Relaxed crystal structures

La2ZnTi3O10 (I-4m2), relaxed in HSE06:
{"group": "I-4m2", "cell": {"a": 3.805, "c": 27.118}, "sites": [["La", "4e", 0, 0, 0.4201], ["Zn", "2c", 0, 0.5, 0.25], ["Ti", "2a", 0, 0, 0], ["Ti", "4e", 0, 0, 0.1562], ["O", "4e", 0, 0, 0.0712], ["O", "4e", 0, 0, 0.2215], ["O", "4f", 0, 0.5, 0.0007], ["O", "4f", 0, 0.5, 0.1422], ["O", "4f", 0, 0.5, 0.639]]}

La10MgTi7O30 (P3), relaxed in HSE06:
{"group": "P3", "cell": {"a": 5.555, "c": 22.057}, "sites": [["La", "1a", 0, 0, 0], ["La", "1a", 0, 0, 0.1781], ["La", "1a", 0, 0, 0.4834], ["La", "1a", 0, 0, 0.6722], ["La", "1b", "1/3", "2/3", 0.0779], ["La", "1b", "1/3", "2/3", 0.3888], ["La", "1b", "1/3", "2/3", 0.5624], ["La", "1b", "1/3", "2/3", 0.8916], ["La", "1c", "2/3", "1/3", 0.2873], ["La", "1c", "2/3", "1/3", 0.7826], ["Mg", "1a", 0, 0, 0.3325], ["Ti", "1a", 0, 0, 0.8352], ["Ti", "1b", "1/3", "2/3", 0.2335], ["Ti", "1b", "1/3", "2/3", 0.7297], ["Ti", "1c", "2/3", "1/3", 0.1242], ["Ti", "1c", "2/3", "1/3", 0.4378], ["Ti", "1c", "2/3", "1/3", 0.622], ["Ti", "1c", "2/3", "1/3", 0.943], ["O", "3d", 0.0031, 0.5702, 0.9779], ["O", "3d", 0.0065, 0.4289, 0.4792], ["O", "3d", 0.1055, 0.3424, 0.2786], ["O", "3d", 0.1074, 0.7737, 0.7834], ["O", "3d", 0.3287, 0.0943, 0.0851], ["O", "3d", 0.3309, 0.2342, 0.5877], ["O", "3d", 0.3341, 0.1082, 0.88], ["O", "3d", 0.3464, 0.2403, 0.3829], ["O", "3d", 0.4359, 0.4377, 0.1796], ["O", "3d", 0.4421, 0.0014, 0.6865]]}
